Relaxed structures from a DFT study of the gas-phase protolysis CoCp(CO)2 + N2H4 → Co(NH2NH)(CO)2 + CpH

They can include metastable forms and fragments. Learned potentials proposed many of the starting structures.

A free molecule (2 C, 1 Co, 3 H, 2 N and 2 O atoms, singlet), relaxed in ωB97X-D3(BJ):
10
pbc="F F F"
Co -0.015 -0.233 -0.323
C -1.518 -1.023 -0.813
O -2.506 -1.514 -1.117
C 0.736 -0.167 -1.911
O 1.235 -0.097 -2.937
N 1.211 0.551 0.822
H 1.277 1.559 0.696
N 0.005 0.273 1.511
H -0.557 1.058 1.822
H 0.132 -0.407 2.251
